Relaxed structures: amorphous La49Ti32Nb19 oxide

A learned potential made each cell by melting and quenching, and DFT then relaxed it at 0 K.

A cell of the glass, with its volume free (La17Nb7O65Ti11), relaxed in r2SCAN+rVV10:
100
Lattice="11.2412 0 0 0 11.2412 0 0 0 11.2412" pbc="T T T"
Ti 4.773 0.328 0.145
O 9.987 4.755 0.406
La 2.938 8.215 0.419
O 7.779 9.927 0.442
O 10.04 7.501 0.491
Nb 8.69 6.12 0.603
O 3.9 5.831 0.673
O 5.468 8.148 0.673
O 7.1 5.004 0.758
O 3.475 10.662 1.043
O 9.104 1.086 1.215
O 5.971 0.715 1.438
O 1.549 1.481 1.38
O 1.021 9.498 1.378
La 7.241 2.761 1.523
La 3.227 3.199 1.553
O 1.095 4.353 1.748
La 5.607 6.155 2.201
Nb 8.082 10.831 2.231
Nb 1.746 11.008 2.194
O 8.357 6.651 2.377
La 10.786 2.442 2.695
La 10.711 7.909 2.72
O 5.409 3.589 2.829
O 1.846 7.008 2.779
O 6.626 9.732 2.866
O 8.772 3.764 3.12
O 9.304 9.835 3.23
O 0.317 0.271 3.317
O 7.649 0.928 3.484
O 3.287 4.706 3.521
Ti 1.498 5.354 3.494
O 2.85 10.303 3.608
O 3.491 1.873 3.656
O 10.818 5.626 3.73
La 5.127 0.081 3.752
O 1.055 3.297 4.196
Nb 8.659 5.344 4.182
O 4.914 7.453 4.181
O 6.764 5.58 4.37
Nb 4.452 3.211 4.533
O 9.112 7.186 4.75
La 7.358 8.734 4.789
La 2.72 8.316 4.862
O 0.418 8.506 4.851
O 5.754 2.093 5.243
O 10.375 1.892 5.316
O 1.757 5.887 5.347
La 10.819 10.643 5.37
Ti 5.318 6.396 5.603
O 5.608 10.169 5.642
Ti 0.84 2.539 5.807
O 9.043 4.665 5.865
O 4.709 4.664 5.953
O 2.855 3.139 6.068
O 8.678 10.158 6.126
La 10.83 6.581 6.214
La 8.109 2.206 6.259
O 6.571 7.183 6.544
Ti 2.88 4.953 6.594
O 1.289 0.841 6.704
O 3.764 6.864 6.685
O 0.576 3.962 7.017
O 2.887 9.375 7.115
O 0.013 9.714 7.524
O 9.185 7.886 7.718
La 5.218 10.874 7.805
O 7.21 3.801 7.864
O 1.224 7.024 7.874
Nb 8.458 9.691 8.009
O 7.746 0.321 8.102
O 9.567 2.467 8.135
Ti 2.742 7.877 8.167
O 5.067 2.007 8.255
La 7.539 6.154 8.347
Nb 1.428 10.73 8.281
Ti 10.574 3.905 8.413
O 2.992 4.793 8.366
O 9.88 5.554 8.688
O 6.848 8.95 8.667
O 3.174 0.185 8.801
La 2.646 2.408 9.011
Ti 6.177 3.076 9.149
O 0.562 0.611 9.426
O 1.837 9.053 9.522
O 9.507 9.967 9.52
O 3.816 7.216 9.578
La 10.876 7.945 9.585
O 5.389 4.7 9.715
O 0.23 3.433 9.89
La 9.317 1.013 10.028
Ti 3.778 5.416 10.119
O 5.445 10.335 10.221
O 7.303 2.322 10.382
O 7.734 7.19 10.474
O 2.492 4.079 10.723
Ti 6.637 8.885 10.778
O 4.211 1.989 10.913
O 1.191 6.438 10.851
Ti 0.707 4.779 11.231

A cell of the glass, with its volume free (La17Nb7O65Ti11), relaxed in r2SCAN+rVV10:
100
Lattice="11.1683 0 0 0 11.1683 0 0 0 11.1683" pbc="T T T"
O 9.795 10.439 0.012
O 10.262 2.352 0.333
Nb 8.405 5.588 0.393
O 3.827 3.877 0.745
O 6.902 6.669 0.845
La 1.043 3.631 0.89
O 4.706 1.326 0.974
O 0.643 7.506 0.977
O 7.545 0.383 1.075
Nb 3.067 0.463 1.062
O 4.353 6.345 1.125
La 7.715 9.022 1.1
La 2.979 8.219 1.638
O 1.571 1.249 1.955
La 9.968 0.891 2.069
O 8.995 5.484 2.104
O 5.527 8.577 2.186
Nb 4.116 4.804 2.266
O 3.485 10.444 2.44
La 6.221 1.383 2.918
O 11.106 2.852 2.889
O 2.541 3.855 2.909
O 9.362 9.919 2.853
O 5.665 3.962 3.027
O 8.262 2.242 3.072
La 10.621 7.599 3.096
O 0.416 5.485 3.213
O 7.903 8.083 3.405
O 1.497 8.58 3.397
O 3.266 6.207 3.465
Ti 1.471 2.119 3.814
Ti 6.072 8.156 3.779
La 9.462 3.978 3.977
O 3.14 1.496 4.243
Ti 1.815 5.228 4.244
O 6.517 10.322 4.25
O 0.584 0.63 4.445
O 6.138 6.357 4.492
Nb 8.58 9.753 4.6
La 2.474 10.257 4.624
Ti 5.964 4.298 4.892
O 9.54 6.292 4.925
O 4.564 8.713 4.888
O 1.43 3.544 5.139
O 8.758 0.275 5.281
O 5.986 2.481 5.274
O 10.16 9.082 5.354
O 4.331 4.567 5.597
Ti 7.942 6.58 5.711
O 7.64 4.586 5.756
O 1.509 6.167 5.821
O 7.391 8.523 5.833
Nb 5.653 10.127 6.108
O 4.181 0.029 6.212
O 9.837 2.574 6.18
La 4.151 6.835 6.25
La 3.618 2.432 6.343
La 10.78 0.282 6.556
O 1.586 9.614 6.837
O 1.301 1.852 7.108
La 7.719 2.081 7.102
O 6.319 6.378 7.137
La 0.178 7.763 7.081
La 0.063 4.101 7.165
O 6.912 10.914 7.179
O 8.79 6.689 7.38
O 5.085 8.893 7.48
O 6.168 3.689 8.078
Ti 7.3 5.11 8.124
O 2.825 7.2 8.224
O 9.693 9.709 8.206
O 2.542 3.921 8.366
O 8.91 4.059 8.366
La 7.363 8.419 8.357
O 3.47 1.312 8.558
O 0.509 5.999 8.723
La 3.131 9.559 8.742
Nb 1.655 1.783 9.008
O 0.757 0.109 9.118
Ti 2.568 5.601 9.148
O 8.974 1.44 9.273
O 0.195 3.055 9.295
O 0.497 8.465 9.583
O 6.351 1.29 9.651
O 4.367 5.395 9.697
O 7.081 6.116 9.652
Ti 10.652 10.023 9.692
La 4.758 2.864 10
Ti 9.506 3.076 10.023
O 7.331 9.871 10.125
O 4.923 8.162 10.227
Ti 7.69 0.454 10.395
Nb 0.049 6.739 10.548
Ti 5.399 6.583 10.714
O 2.354 1.99 10.796
O 1.816 5.704 10.839
O 10.317 5.007 10.879
O 9.325 7.338 10.944
O 7.958 3.83 10.968
O 2.756 10.194 11.041

A cell of the glass, with its volume free (La18Nb6O66Ti12), relaxed in r2SCAN+rVV10:
102
Lattice="11.3735 0 0 0 11.3735 0 0 0 11.3735" pbc="T T T"
O 4.669 2.668 0.019
La 4.511 6.79 0.212
O 10.382 5.919 0.361
O 1.557 7.018 0.496
O 6.952 7.123 0.624
La 7.553 4.781 0.688
O 0.282 3.334 0.835
O 2.737 4.703 0.825
Nb 0.717 5.378 0.84
O 4.561 9.69 0.817
O 10.859 0.894 1.407
La 9.255 10.536 1.424
O 6.974 11.121 1.5
Ti 4.898 2.902 1.798
La 1.625 10.94 1.768
O 5.061 4.798 1.935
O 4.777 0.922 2.058
O 6.729 2.75 2.095
O 11.112 9.111 2.076
O 3.648 6.9 2.466
Nb 4.961 10.373 2.484
Nb 3.181 5.103 2.742
Ti 7.006 1.054 2.805
O 1.124 5.205 2.784
O 8.21 5.283 2.802
O 1.618 1.42 3.089
O 3.558 3.183 3.123
La 10.955 2.458 3.224
O 8.741 1.037 3.28
O 5.708 8.808 3.393
O 3.367 10.184 3.365
O 8.764 9.413 3.73
Nb 10.929 8.836 3.958
O 6.147 0.075 4.087
O 10.2 6.983 4.139
Nb 8.735 5.726 4.442
O 11.139 10.667 4.382
O 1.24 8.231 4.505
Ti 7.203 8.769 4.469
Ti 2.583 1.961 4.571
O 10.149 4.348 4.598
O 3.053 5.523 4.658
La 3.717 7.871 4.687
O 7.353 7.031 4.952
O 1.433 3.211 5.136
La 0.676 5.653 5.322
O 4.241 2.234 5.51
La 8.943 11.216 5.552
O 10.145 1.935 5.725
O 7.852 4.497 5.715
O 2.105 0.688 5.821
O 6.93 9.649 5.957
O 10.364 8.973 6.104
La 4.932 0.18 6.277
Ti 9.351 3.484 6.332
O 3.603 9.6 6.283
La 4.157 4.363 6.536
O 4.9 6.799 6.557
O 7.068 1.154 6.724
O 9.4 6.44 6.731
La 1.246 9.874 6.728
O 1.837 7.304 7.003
O 10.822 4.191 7.134
La 0.754 2.161 7.289
O 1.939 4.688 7.447
La 7.074 6.394 7.412
Ti 9.95 7.962 7.616
O 9.345 0.27 7.879
O 5.966 4.399 7.935
O 8.733 3.005 8.04
Ti 7.782 1.358 8.32
La 4.215 8.46 8.251
O 1.439 0.23 8.439
O 8.359 8.414 8.363
Nb 1.725 6.167 8.557
O 11.182 6.853 8.744
O 10.664 9.476 8.716
O 3.745 3.156 8.797
O 2.082 8.977 9.137
O 4.128 10.757 9.051
Ti 9.091 10.398 9.308
O 7.299 11.047 9.257
La 10.086 4.644 9.413
O 3.355 6.465 9.375
O 6.508 2.126 9.539
Ti 5.392 3.606 9.475
O 5.981 7.855 9.637
O 0.048 2.397 9.684
O 8.209 6.059 9.821
Ti 2.255 10.744 9.769
O 1.042 5.003 10.1
Ti 7.611 7.686 10.424
O 9.575 0.293 10.605
O 5.659 4.982 10.622
La 2.315 2.888 10.704
La 5.37 0.321 10.772
La 11.35 8.304 10.762
O 8.91 9.061 10.899
O 2.845 0.599 11.147
O 0.937 10.293 11.093
Ti 10.462 1.927 11.178
O 9.13 3.119 11.161

A cell of the glass, with its volume free (La17Nb7O65Ti11), relaxed in r2SCAN+rVV10:
100
Lattice="11.1526 0 0 0 11.1526 0 0 0 11.1526" pbc="T T T"
O 9.528 3.504 0.119
O 9.834 6.075 0.09
O 3.166 1.295 0.293
La 7.076 2.961 0.465
O 1.539 9.747 0.547
La 0.453 7.656 0.645
O 6.084 0.837 0.736
O 0.416 0.896 0.901
La 7.615 6.498 0.919
La 3.244 5.113 0.981
O 6.409 8.761 0.983
La 8.061 10.643 0.967
O 4.714 3.384 1.351
O 2.775 7.443 1.395
Nb 4.348 8.411 1.35
O 9.873 9.204 1.433
La 10.993 2.841 1.905
O 8.599 1.623 2.056
La 2.219 0.134 2.248
O 7.19 4.464 2.167
O 5.26 6.818 2.175
O 1.08 5.508 2.303
O 2.424 2.523 2.779
O 4.1 9.53 2.845
O 9.769 4.623 2.915
Ti 4.138 3.001 3.052
O 0.907 9.472 3.194
Ti 10.31 9.313 3.297
O 4.018 4.842 3.405
O 10.241 7.423 3.397
O 8.135 10.462 3.378
O 7.618 6.493 3.537
O 5.279 1.626 3.709
Ti 8.108 4.669 3.685
Ti 8.615 1.115 3.811
Nb 0.073 5.712 3.826
O 10.4 1.033 3.984
Nb 5.511 6.238 3.986
O 7.968 2.924 4.37
La 5.867 10.345 4.568
O 2.392 0.128 4.741
O 0.631 4.155 4.877
O 6.291 4.705 4.864
O 4.006 6.832 4.914
O 1.199 6.688 4.98
O 6.249 7.881 4.969
La 2.414 8.656 4.987
O 10.056 9.563 5.129
Ti 6.257 2.636 5.216
O 4.066 3.041 5.314
O 7.232 0.934 5.368
O 9.549 5.348 5.448
La 8.701 7.61 5.437
Ti 3.332 1.37 5.722
La 2.79 5.017 5.843
La 0.066 0.27 6.148
O 4.313 9.143 6.233
O 4.751 0.521 6.376
O 10.132 2.455 6.52
Nb 10.636 4.154 6.679
O 6.975 9.592 6.827
Ti 5.825 8.11 6.88
O 6.376 2.971 6.971
O 2.197 1.466 7.1
O 1.375 9.389 7.08
O 7.44 7.108 7.314
O 10.365 7.638 7.392
O 1.171 4.218 7.474
O 2.377 6.789 7.479
O 4.983 6.21 7.603
O 9.346 0.225 7.783
La 6.703 0.733 7.807
La 7.128 4.962 8.22
La 3.262 10.212 8.23
Nb 0.835 7.729 8.315
O 9.647 4.753 8.353
O 5.054 8.55 8.618
La 8.905 9.102 8.633
Nb 3.782 6.732 9.004
O 4.594 0.993 9.159
Ti 9.568 1.445 9.164
O 10.964 2.607 9.225
O 7.93 2.164 9.315
O 1.399 0.25 9.365
La 2.132 2.529 9.363
O 2.532 8.211 9.462
O 0.569 6.307 9.565
O 3.359 5.045 9.67
O 11.07 8.96 9.678
O 6.94 10.275 9.752
O 7.575 7.731 9.988
Nb 10.553 4.647 10.175
Ti 6.095 8.727 10.207
O 9.652 0.048 10.38
O 6.885 4.936 10.425
O 4.753 7.155 10.736
Ti 0.429 10.733 10.706
Ti 4.628 0.493 10.907
O 1.027 4.063 11.066
O 4.316 9.788 11.053

A cell of the glass, with its volume free (La17Nb7O65Ti11), relaxed in r2SCAN+rVV10:
100
Lattice="11.1462 0 0 0 11.1462 0 0 0 11.1462" pbc="T T T"
La 8.294 3.785 0.098
O 10.275 0.032 0.174
La 6.748 8.168 0.214
O 4.433 9.013 0.226
O 3.864 0.483 0.363
La 1.29 1.162 0.38
O 0.984 8.442 0.431
O 10.828 3.049 0.538
O 5.931 2.497 0.68
O 2.024 4.838 0.848
O 10.34 5.603 0.869
O 4.906 5.747 0.984
O 8.884 8.491 1.142
O 7.609 5.79 1.627
O 6.606 0.008 2.002
O 8.339 2.295 2.085
O 2.928 7.799 2.079
Ti 1.266 8.68 2.144
La 8.94 10.627 2.132
O 1.641 2.358 2.302
La 3.531 3.541 2.263
La 4.233 10.209 2.328
O 1.758 10.475 2.254
Nb 5.953 5.835 2.515
Nb 6.478 1.856 2.606
O 6.071 7.899 2.571
La 9.576 6.903 2.725
La 10.631 3.173 2.787
O 5.917 3.912 2.91
O 0.743 6.721 2.901
O 4.554 1.445 3.028
O 10.493 0.838 3.303
O 10.868 9.256 3.304
O 3.959 5.739 3.558
Ti 2.346 6.73 3.731
Ti 0.586 10.826 4.035
O 9.271 4.757 4.314
O 2.229 8.415 4.287
O 6.822 1.673 4.405
O 6.528 6.102 4.488
O 4.662 9.943 4.643
O 8.201 10.129 4.609
O 3.248 3.307 4.884
La 6.531 8.586 4.879
O 2.201 11.097 4.938
O 0.323 2.723 4.977
O 8.725 7.325 5.104
O 1.824 5.547 5.286
La 8.784 1.062 5.536
La 4.407 1.184 5.469
Nb 8.123 5.512 5.546
O 10.818 10.89 5.682
Nb 1.581 3.645 5.836
La 4.653 5.153 5.824
Ti 3.094 9.353 5.757
O 6.796 4.101 6.128
O 3.966 7.68 6.373
La 9.834 8.957 6.573
O 1.431 8.95 6.654
O 6.524 1.072 6.874
O 6.237 6.742 7.046
O 3.633 10.558 7.013
O 2.271 2.286 7.162
O 0.304 4.22 7.245
O 8.769 2.868 7.274
O 8.593 5.695 7.344
O 4.828 3.061 7.362
La 1.509 6.756 7.544
La 1.34 11.125 7.542
O 6.268 9.349 7.571
O 8.574 10.989 7.646
Nb 6.628 2.894 7.716
O 3.073 4.926 7.822
O 10.572 7.377 7.912
Ti 5.017 8.027 7.95
Ti 6.815 10.984 8.341
Nb 10.258 3.204 8.418
O 10.896 1.377 8.496
Ti 2.818 3.332 8.626
Ti 7.196 6.087 8.59
O 10.595 9.904 8.877
O 3.434 8.445 8.971
O 6.908 4.333 9.088
O 6.561 1.701 9.272
O 5.593 7.039 9.422
O 5.112 10.947 9.381
Nb 9.523 0.172 9.599
O 1.274 3.329 9.595
O 9.934 4.55 9.629
O 9.037 2.071 9.819
O 2.091 10.882 9.765
O 1.093 6.192 9.889
O 8.127 6.933 9.861
O 3.896 2.749 9.995
Ti 3.68 10.073 10.033
O 7.808 10.445 9.993
La 10.364 7.696 10.198
Ti 5.091 1.528 10.558
Ti 0.501 4.688 11.014
La 3.1 6.867 11.065

A cell of the glass, with its volume free (La18Nb6O66Ti12), relaxed in r2SCAN+rVV10:
102
Lattice="11.1789 0 0 0 11.1789 0 0 0 11.1789" pbc="T T T"
Ti 0.036 2.144 0.011
Nb 5.982 3.654 0.116
O 0.781 8.304 0.201
O 5.929 5.609 0.367
Ti 4.472 0.206 0.46
La 8.28 6.769 0.495
O 9.443 2.214 0.655
O 9.802 9.912 0.742
O 1.415 3.356 0.809
O 4.233 3.925 0.957
O 6.257 0.011 1.209
O 10.262 4.926 1.249
O 0.357 0.726 1.283
O 2.015 6.098 1.275
O 7.405 8.825 1.329
O 3.55 1.433 1.442
La 3.022 8.103 1.382
Ti 10.892 8.748 1.599
O 6.769 2.958 1.784
Nb 8.8 3.916 1.757
O 4.214 10.224 2.142
O 9.927 7.388 2.198
La 9.39 0.562 2.333
Ti 5.945 9.289 2.26
O 5.28 7.647 2.537
O 7.887 5.424 2.575
La 1.009 4.768 2.841
La 5.316 5.291 2.837
La 1.94 0.465 2.925
O 1.011 9.185 2.883
O 9.59 2.942 3.139
La 5.654 1.187 3.37
O 1.936 2.68 3.648
O 3.112 7.891 3.875
O 9.183 9.699 3.903
O 3.164 4.93 4.021
O 6.273 9.861 4.002
O 7.739 0.866 4.248
O 10.8 0.75 4.273
O 5.174 3.283 4.364
La 9.121 7.01 4.43
O 0.627 6.697 4.486
Ti 1.594 8.338 4.6
Nb 3.292 3.249 4.801
O 3.623 1.083 4.898
O 5.895 6.1 5.033
Ti 7.927 10.178 5.014
O 1.684 10.524 5.022
O 8.174 4.779 5.243
O 0.128 4.108 5.283
La 9.123 2.615 5.379
La 5.025 8.17 5.511
O 10.944 8.813 5.721
Nb 10.953 10.662 5.684
O 7.732 8.534 5.882
Ti 0.493 5.57 6.191
O 2.771 8.846 6.192
Nb 6.636 4.849 6.328
O 4.957 10.536 6.444
Nb 3.192 10.937 6.407
O 9.084 11.104 6.379
O 10.033 6.237 6.507
O 2.812 3.49 6.595
O 2.367 6.402 6.588
O 6.909 3.01 6.762
O 0.462 0.143 7.297
O 4.797 5.095 7.38
O 9.896 2.363 7.556
O 3.225 1.085 7.685
O 7.44 5.809 7.715
O 0.964 4.849 7.908
Ti 2.992 5.029 7.856
Ti 2.341 7.87 7.861
O 4.684 8.227 8.032
La 9.27 7.793 8.077
La 1.119 2.441 8.166
Ti 9.433 0.609 8.286
La 5.522 1.75 8.342
O 0.679 7.953 8.487
O 2.656 9.738 8.456
O 9.552 10.006 8.912
O 7.832 1.029 8.951
La 8.858 4.034 9.004
O 2.942 6.51 9.093
La 5.594 6.47 9.321
O 6.253 3.785 9.409
O 2.95 3.859 9.465
Ti 4.269 9.421 9.47
O 10.634 1.012 9.703
O 7.508 8.009 9.722
O 5.427 10.795 9.716
O 9.696 6.183 9.761
O 10.985 3.577 9.937
La 0.79 10.237 9.898
O 1.863 1.536 10.287
La 0.793 5.739 10.392
La 7.676 10.171 10.532
O 4.903 1.973 10.64
O 4.689 8.217 10.746
O 3.126 10.254 10.954
Ti 2.96 2.847 11.119
O 7.989 4.275 11.142
